Relaxed structures: amorphous La79Y21 oxynitride with 25% N

A learned potential made each cell by melting and quenching, and DFT then relaxed it at 0 K.

A cell of the glass, with its volume free (La33N14O42Y9), relaxed in r2SCAN+rVV10:
98
Lattice="12.0554 0 0 0 12.0554 0 0 0 12.0554" pbc="T T T"
La 10.973 7.581 0.012
O 1.432 8.061 0.232
Y 11.682 11.412 0.299
N 4.493 2.396 0.522
O 6.34 5.096 0.504
O 8.693 7.015 0.486
O 3.835 10.973 0.49
O 7.025 9.198 0.555
N 7.185 0.291 0.967
O 10.734 4.606 0.976
O 4.627 7.468 0.993
O 0.189 1.606 1.076
O 2.115 5.295 1.372
La 8.488 5.036 1.673
O 9.802 10.679 1.788
La 4.375 5.296 1.924
La 5.116 9.505 1.856
O 0.81 10.555 1.98
La 9.084 0.84 2.068
Y 5.97 1.952 2.086
O 11.001 7.972 2.371
La 8.468 8.503 2.424
La 0.498 3.944 2.484
La 1.704 7.84 2.528
O 8.076 2.881 2.582
La 2.713 11.639 2.756
O 4.878 0.611 3.423
Y 11.299 10.012 3.381
O 5.365 3.678 3.515
N 3.278 9.547 3.588
N 8.378 6.414 3.716
O 0.612 5.836 3.753
O 1.89 2.912 4.026
O 4.145 6.434 3.999
O 6.46 9.124 4.035
O 8.193 0.418 4.34
O 9.515 9.305 4.478
La 10.761 6.876 4.614
O 0.444 8.573 4.612
O 10.933 2.832 4.829
La 3.961 2.38 4.897
La 6.351 5.44 4.909
La 8.604 2.695 4.972
La 6.065 11.412 5.046
O 11.721 11.494 4.98
O 2.545 0.211 5.174
Y 0.653 1.402 5.174
Y 4.54 8.283 5.271
La 2.317 5.513 5.465
Y 7.976 8.376 5.708
La 1.873 9.872 5.87
La 9.583 11.445 6.033
O 5.346 1.156 6.476
N 7.625 4.262 6.509
O 4.599 10.231 6.537
N 6.219 7.211 6.663
N 2.783 7.508 6.679
O 7.647 10.252 6.714
N 4.07 4.159 6.754
O 9.008 1.482 6.963
N 9.967 7.48 7.033
N 0.62 5.063 7.169
N 0.808 1.856 7.319
La 11.021 3.438 7.256
La 5.989 3.03 7.744
La 3.501 0.156 7.807
Y 0.27 7.07 7.77
La 8.1 6.014 8.068
O 1.622 10.622 8.076
Y 4.443 6.458 8.217
O 10.172 11.187 8.322
La 2.262 3.55 8.482
La 6.051 9.606 8.517
La 0.145 0.137 8.853
La 9.859 8.993 9.014
O 6.24 5.342 9.247
La 8.703 0.991 9.259
O 10.5 2.502 9.306
N 3.71 1.935 9.533
O 7.824 8.07 9.455
O 4.387 10.967 9.542
O 4.762 8.053 9.729
O 6.765 2.173 9.903
O 3.417 5.254 9.852
N 11.897 7.049 9.905
O 7.355 11.176 10
La 2.645 9.822 10.747
O 1.119 3.498 10.812
La 5.238 3.788 10.828
N 1.24 11.702 10.891
La 5.481 0.329 11.088
La 1.679 5.925 11.152
La 6.454 7.237 11.341
O 10.398 9.708 11.258
O 9.911 0.601 11.542
La 11.057 2.849 11.489
La 2.395 1.662 11.651
Y 8.409 10.731 11.862

A cell of the glass, with its volume free (La33N14O42Y9), relaxed in r2SCAN+rVV10:
98
Lattice="12.1745 0 0 0 12.1745 0 0 0 12.1745" pbc="T T T"
O 2.829 7.334 -0.001
O 5.39 11.899 0.052
O 1.782 4.57 0.435
O 8.244 0.183 0.654
La 7.639 4.379 0.75
N 1.291 10.397 0.653
O 2.771 1.19 0.787
N 12.018 7.144 1.014
O 9.082 9.083 1.164
O 12.059 2.376 1.287
N 10.994 11.796 1.31
La 3.379 10.949 1.417
O 9.199 5.95 1.48
O 5.058 9.186 1.452
La 7.007 10.349 1.603
Y 9.873 1.555 1.761
Y 1.982 6.464 1.812
La 6.032 1.442 2.03
La 2.183 3.16 2.189
La 11.432 9.453 2.174
N 7.856 2.804 2.533
O 3.999 5.611 2.619
Y 11.12 5.848 2.809
Y 8.4 7.428 2.965
Y 0.438 0.179 3.12
La 4.799 7.802 3.222
O 4.395 2.631 3.251
O 6.249 11.72 3.305
N 0.984 5.013 3.485
O 7.005 8.969 3.538
O 2.443 7.845 3.589
N 2.585 11.487 3.593
N 10.404 7.747 3.682
O 10.743 1.384 3.925
O 1.458 1.922 4.051
Y 5.1 4.537 4.132
N 6.972 5.881 4.052
N 11.849 10.504 4.435
O 10.296 4.594 4.495
La 8.242 3.791 4.551
La 3.588 1.135 4.859
La 2.006 9.762 4.962
La 12.065 3.243 5.138
Y 1.951 6.1 5.146
La 6.599 10.546 5.319
O 4.802 8.689 5.554
La 10.82 8.606 5.687
O 4.097 5.641 5.776
La 10.471 12.147 5.774
O 6.173 3.276 5.89
La 6.692 7.19 6.151
O 0.867 7.738 6.172
O 8.184 0.011 6.27
O 5.233 12.111 6.271
O 8.384 8.805 6.429
O 0.977 4.793 6.774
N 3.276 2.165 7.072
N 11.545 1.668 7.169
La 6.778 1.446 7.259
O 2.344 10.492 7.27
La 4.604 4.282 7.642
O 10.847 10.382 7.559
La 3.572 8.342 7.74
La 3.655 0.102 8.049
N 6.875 5.811 8.023
La 0.104 6.567 8.25
La 1.315 2.966 8.464
O 9.967 6.958 8.724
N 5.532 9.031 8.701
La 9.063 9.279 8.689
O 8.267 2.529 8.849
La 0.566 10.562 8.835
La 8.693 4.931 8.931
O 4.188 6.366 8.964
La 10.368 1.268 9.07
O 1.474 8.365 9.127
O 5.655 0.691 9.387
O 3.507 3.483 9.734
Y 6.182 7.088 9.74
O 2.206 0.321 9.872
N 0.677 5.085 9.866
O 8.405 11.477 9.943
O 11.99 2.336 10.304
La 6.169 10.556 10.303
O 11.317 11.754 10.347
La 2.814 5.52 10.726
O 7.654 8.694 10.682
O 10.723 9.097 10.675
O 7.79 5.768 10.875
La 7.596 1.441 10.952
La 4.044 1.657 11.101
La 0.963 8.51 11.531
La 9.523 7.403 11.711
La 11.77 4.08 11.77
Y 9.81 10.909 11.768
La 0.613 0.493 11.933
O 9.274 2.977 11.976
O 6.01 2.721 12.09

A cell of the glass, with its volume free (La33N14O42Y9), relaxed in r2SCAN+rVV10:
98
Lattice="12.0137 0 0 0 12.0137 0 0 0 12.0137" pbc="T T T"
La 7.542 5.698 0.056
Y 0.58 2.082 0.32
O 10.556 3.197 0.377
La 11.354 5.494 0.523
O 9.548 6.884 0.71
La 2.376 7.307 0.745
O 4.954 11.547 0.743
La 5.935 9.131 1.08
O 1.95 9.51 1.13
N 10.897 9.802 1.396
O 1.29 0.266 1.474
O 4.709 2.962 1.634
O 8.071 9.522 1.607
N 7.997 1.008 1.684
N 6.64 6.952 1.955
N 0.688 6.783 2.153
Y 3.168 11.014 2.268
O 0.427 2.97 2.477
O 3.497 6.139 2.473
La 9.455 11.216 2.609
La 9.282 2.863 2.661
La 5.469 4.946 2.733
La 5.843 1.276 2.755
La 8.683 7.543 2.936
Y 0.262 8.881 2.864
O 9.193 5.161 3.031
O 4.903 9.821 3.056
La 1.606 4.904 3.411
O 6.938 3.183 3.454
La 1.128 1.185 3.619
O 3.513 0.652 3.672
O 1.94 10.007 3.932
La 3.619 8.087 4.083
O 11.224 0.059 4.305
N 8.69 10.369 4.639
O 11.875 5.016 5.033
O 11.46 8.688 4.951
N 9.385 2.706 5.143
O 5.459 5.013 5.114
O 2.453 3.146 5.183
O 2.54 6.335 5.21
La 6.457 10.362 5.197
La 9.613 5.058 5.343
O 8.513 7.293 5.344
N 6.419 0.746 5.565
Y 6.927 3.103 5.647
N 4.954 8.522 5.849
Y 0.533 10.687 5.806
La 9.397 0.381 5.878
La 3.752 1.196 5.934
La 6.498 6.67 6.316
La 0.611 6.92 6.293
Y 9.617 9.054 6.301
La 0.268 2.892 6.359
N 1.509 0.693 6.533
La 3.516 4.723 6.717
O 5.132 2.835 7.106
O 1.461 9.156 7.054
N 7.802 4.777 7.249
O 1.247 4.681 7.295
N 10.923 11.02 7.396
O 10.713 7.405 7.722
La 3.632 8.955 7.67
N 7.965 10.113 7.68
La 6.381 0.496 8.135
O 5.446 6.988 8.432
O 2.315 6.972 8.498
N 4.842 10.87 8.571
O 11.873 2.594 8.668
La 0.823 0.427 8.894
La 9.154 6.018 8.919
La 6.146 3.803 9.145
O 3.612 4.368 9.235
La 0.434 8.512 9.246
Y 9.521 10.983 9.162
La 6.614 9.058 9.315
O 8.513 0.928 9.36
La 1.126 4.764 9.559
O 10.847 5.027 10.088
La 4.058 6.541 10.107
O 1.622 10.368 10.077
N 5.571 1.671 10.228
La 9.982 2.682 10.179
O 8.14 4.212 10.325
O 10.823 9.652 10.45
O 7.972 7.391 10.484
La 3.782 11.333 10.651
O 2.288 1.228 10.802
O 7.878 10.348 10.828
O 11.408 0.628 10.959
O 0.977 6.843 11.006
O 4.684 8.733 11.002
O 5.408 5.036 11.287
La 3.876 2.964 11.48
La 7.166 0.501 11.574
O 1.575 3.984 11.802
Y 9.365 8.909 11.896
Y 0.3 10.755 11.99

A cell of the glass, with its volume free (La34N14O42Y8), relaxed in r2SCAN+rVV10:
98
Lattice="12.0962 0 0 0 12.0962 0 0 0 12.0962" pbc="T T T"
La 5.944 11.839 0.159
O 7.202 3.819 0.402
La 4.487 8.292 0.43
O 0.305 9.763 0.645
La 2.28 5.293 0.657
La 0.035 2.3 0.797
O 10.027 3.422 1.112
N 6.725 7.39 1.051
O 0.29 6.878 1.276
La 10.529 10.876 1.301
O 7.577 1.125 1.374
La 8.395 5.616 1.476
O 3.188 10.078 1.475
O 4.041 4.153 1.792
O 6.243 10.399 2.048
O 1.205 0.678 2.074
O 3.087 6.984 2.085
La 6.152 2.997 2.286
O 0.883 3.891 2.506
La 1.444 8.682 2.595
O 4.756 1.06 2.807
O 8.929 9.628 2.851
La 2.806 2.439 3.044
Y 11.819 5.679 2.967
Y 6.918 8.494 2.989
N 6.696 5.124 3.25
La 7.876 11.821 3.15
O 11.707 10.002 3.346
La 9.782 2.856 3.414
La 4.387 10.872 3.417
O 10.436 0.543 3.466
N 9.72 5.504 3.584
La 4.591 5.846 3.699
O 7.76 2.062 4.025
O 4.881 8.476 3.991
Y 0.578 11.896 4.045
O 0.269 7.189 4.387
La 10.18 8.538 4.444
O 2.322 10.446 4.623
O 4.3 3.466 4.715
O 1.848 1.539 4.902
N 6.426 11.396 4.901
O 7.917 7.84 5.055
La 7.935 5.442 5.161
La 5.879 1.632 5.401
O 10.342 2.766 5.726
La 9.858 0.257 5.975
La 3.411 8.733 6.095
O 5.331 5.907 6.268
O 9.885 9.989 6.292
N 12.05 0.095 6.431
La 0.478 2.787 6.485
La 7.196 9.892 6.5
La 0.202 6.321 6.801
La 2.63 0.365 6.873
O 7.105 2.977 6.862
La 4.162 4.108 7.053
N 1.465 8.025 7.217
N 1.802 4.743 7.281
O 4.556 1.562 7.352
O 8.935 5.541 7.548
O 5.277 8.778 7.543
La 0.078 10.016 7.479
Y 9.202 3.223 7.596
O 2.935 10.419 7.676
La 6.963 7.006 7.961
O 9.416 0.975 8.136
O 6.769 11.479 8.086
N 1.623 1.785 8.542
N 11.174 3.521 8.66
La 6.577 1.674 8.87
O 8.039 8.889 8.93
La 4.809 10.371 9.248
La 11.529 1.105 9.353
Y 0.927 4.298 9.444
La 2.49 7.406 9.39
O 11.454 10.796 9.422
O 4.752 3.47 9.48
La 8.816 10.986 9.659
O 8.317 3.259 9.803
N 0.355 6.481 9.838
La 9.486 5.289 9.882
Y 3.152 2.091 10.099
N 7.157 6.276 10.05
N 7.428 0.501 10.722
N 2.998 9.249 10.687
O 4.006 0.197 10.782
La 5.701 4.925 11.083
O 3.741 6.302 11.217
O 6.036 9.706 11.155
Y 7.762 8.195 11.269
N 1.63 3.185 11.394
La 11.458 7.987 11.456
O 10.637 0.86 11.693
O 9.545 6.754 11.717
O 9.478 9.7 11.678
Y 8.632 2.117 11.779
La 2.069 10.972 11.776

A cell of the glass, with its volume free (La33N14O42Y9), relaxed in r2SCAN+rVV10:
98
Lattice="12.1831 0 0 0 12.1831 0 0 0 12.1831" pbc="T T T"
O 8.01 0.808 0.004
O 4.987 3.993 0.025
O 10.935 2.154 0.297
O 4.659 7.323 0.362
O 5.806 10.285 0.487
La 3.299 2.217 0.751
La 9.414 6.383 0.96
O 8.345 4.197 1.092
N 8.297 8.635 1.087
O 10.656 11.332 1.109
La 0.064 4.114 1.267
O 1.698 0.448 1.412
O 1.485 6.294 1.367
O 11.274 8.291 1.398
O 2.551 9.234 1.53
La 9.194 0.879 1.965
La 6.183 3.988 2.024
La 3.406 11.135 2.297
Y 6.891 9.808 2.351
O 1.844 3.101 2.499
N 10.749 5.476 2.598
La 3.725 7.449 2.595
O 4.706 2.216 2.652
Y 10.327 9.883 2.811
Y 0.151 7.065 3.064
O 7.599 2.321 3.177
N 8.383 11.265 3.334
N 4.894 9.419 3.425
La 0.73 1.106 3.51
O 4.905 5.361 3.505
La 9.262 3.968 3.7
O 10.687 2.063 3.833
O 11.469 11.349 4.021
La 3.368 3.526 4.256
O 2.041 7.798 4.29
La 6.264 0.857 4.416
O 11.133 8.489 4.378
O 7.895 5.853 4.504
N 2.409 11.411 4.473
O 12.12 5.695 5.046
La 9.783 0.289 5.393
N 1.623 2.304 5.44
La 9.874 6.717 5.456
La 3.979 9.608 5.499
La 0.583 10.101 5.496
O 4.719 2.134 5.648
La 5.944 5.873 5.792
O 9.883 4.403 6.021
Y 12.018 3.536 6.12
N 7.738 1.202 6.247
O 3.595 5.259 6.194
La 1.578 6.494 6.217
Y 2.928 0.638 6.252
O 5.05 11.493 6.42
O 5.286 8.022 6.849
O 10.912 10.95 6.912
O 10.824 1.841 7.035
O 1.828 8.54 7.257
La 8.755 3.108 7.538
O 6.684 4.467 7.547
O 9.572 7.598 7.541
La 5.905 1.447 7.773
Y 3.076 3.891 7.819
N 0.943 4.535 7.838
N 1.672 11.555 7.755
Y 11.925 0.372 8.248
O 3.624 1.853 8.212
La 6.111 10.005 8.241
La 9.662 9.718 8.485
La 3.637 7.324 8.597
La 0.791 9.473 9.206
O 5.346 11.868 9.312
N 4.034 5.193 9.429
O 9.995 3.75 9.459
La 9.913 6.269 9.548
O 7.233 2.44 9.626
La 2.96 0.276 9.711
O 4.968 8.777 9.785
O 0.761 1.431 9.938
La 6.201 4.528 9.94
O 11.043 11.279 9.869
La 0.179 3.736 9.962
N 7.763 9.99 10.002
N 10.894 8.371 10.253
N 2.126 7.765 10.485
O 7.869 6.159 10.713
O 1.701 10.781 10.868
Y 6.321 11.928 11.306
La 8.959 2.882 11.392
N 11.254 5.531 11.541
La 6.686 8.165 11.461
La 3.464 9.383 11.638
O 1.803 3.691 11.734
La 3.203 5.595 11.683
La 9.707 9.911 11.702
La 0.092 0.184 11.891
O 4.229 0.353 11.853
Y 0.246 7.415 11.882

A cell of the glass, with its volume free (La33N14O42Y9), relaxed in r2SCAN+rVV10:
98
Lattice="12.1977 0 0 0 12.1977 0 0 0 12.1977" pbc="T T T"
N 3.439 8.155 0.037
Y 11.778 5.665 0.198
La 5.772 3.599 0.357
La 8.875 1.525 0.552
La 10.448 10.466 0.654
La 0.487 2.255 0.782
N 5.116 11.171 0.873
La 2.851 11.759 0.916
La 7.986 6.986 0.978
O 0.79 10.374 1.06
O 0.506 7.323 1.471
N 8.312 11.603 1.61
O 6.885 2.184 1.791
O 11.435 4.094 1.779
La 4.422 8.93 1.91
N 2.583 1.686 2.212
N 6.395 7.727 2.573
La 6.211 0.089 2.654
O 11.753 1.279 2.789
O 5.397 4.302 2.837
O 10.511 9.777 2.869
La 0.554 9.469 3.249
O 2.712 10.751 3.297
La 1.457 6.241 3.373
O 9.12 1.937 3.529
Y 3.864 2.876 3.597
La 9.993 11.976 3.721
Y 10.924 3.191 3.769
O 3.267 7.762 3.821
La 1.446 0.586 3.95
La 7.274 3.223 3.987
La 7.612 8.932 4.168
La 5.023 6.182 4.29
O 2.885 4.704 4.399
O 5.974 10.652 4.38
O 0.017 4.889 4.534
N 5.743 1.743 4.824
O 12.058 11.098 4.93
O 0.293 7.774 4.968
La 4.125 9.68 5.303
O 8.672 10.917 5.319
O 2.657 2.018 5.4
O 9.359 4.249 5.37
O 11.996 2.123 5.57
O 5.918 7.977 5.617
O 8.95 7.721 5.822
La 10.865 6.214 5.939
Y 1.328 3.778 5.957
N 5.574 4.825 6.407
La 6.813 12.025 6.417
La 10.191 9.69 6.572
La 4.496 2.62 6.838
O 2.47 10.433 6.763
La 7.783 5.368 6.946
Y 0.95 8.809 6.858
La 0.946 0.199 7.066
La 10.269 2.708 7.381
O 11.921 4.603 7.388
O 5.396 10.273 7.431
O 8.628 0.883 7.69
O 2.673 4.155 7.677
N 2.421 7.516 7.803
O 11.509 7.581 7.798
La 6.982 8.49 7.825
Y 4.093 5.982 7.912
O 12.031 10.567 7.9
O 5.591 0.981 8.039
N 8.461 3.828 8.484
N 8.929 9.766 8.479
O 2.559 1.073 8.617
O 11.595 1.116 8.581
La 3.607 9.361 8.842
La 0.929 5.974 8.949
O 8.365 6.757 8.871
N 5.161 7.658 9.09
La 9.709 11.791 9.299
La 7.189 2.051 9.455
La 4.255 0.334 9.916
La 10.15 8.093 9.938
La 2.556 3.197 10.041
O 3.321 5.449 9.975
La 0.545 11.885 10.342
Y 8.256 5.137 10.391
N 4.75 2.431 10.57
O 2.423 10.557 10.607
N 8.037 0.238 10.843
O 0.158 7.136 10.754
O 11.429 9.936 10.816
Y 4.671 6.75 11.058
O 1.987 1.144 11.449
O 0.742 4.116 11.362
O 7.805 3.206 11.463
O 9.783 6.064 11.622
N 6.588 5.816 11.846
Y 1.304 8.681 11.874
La 7.102 10.6 11.863
O 11.117 0.562 11.962
O 8.782 8.883 11.993
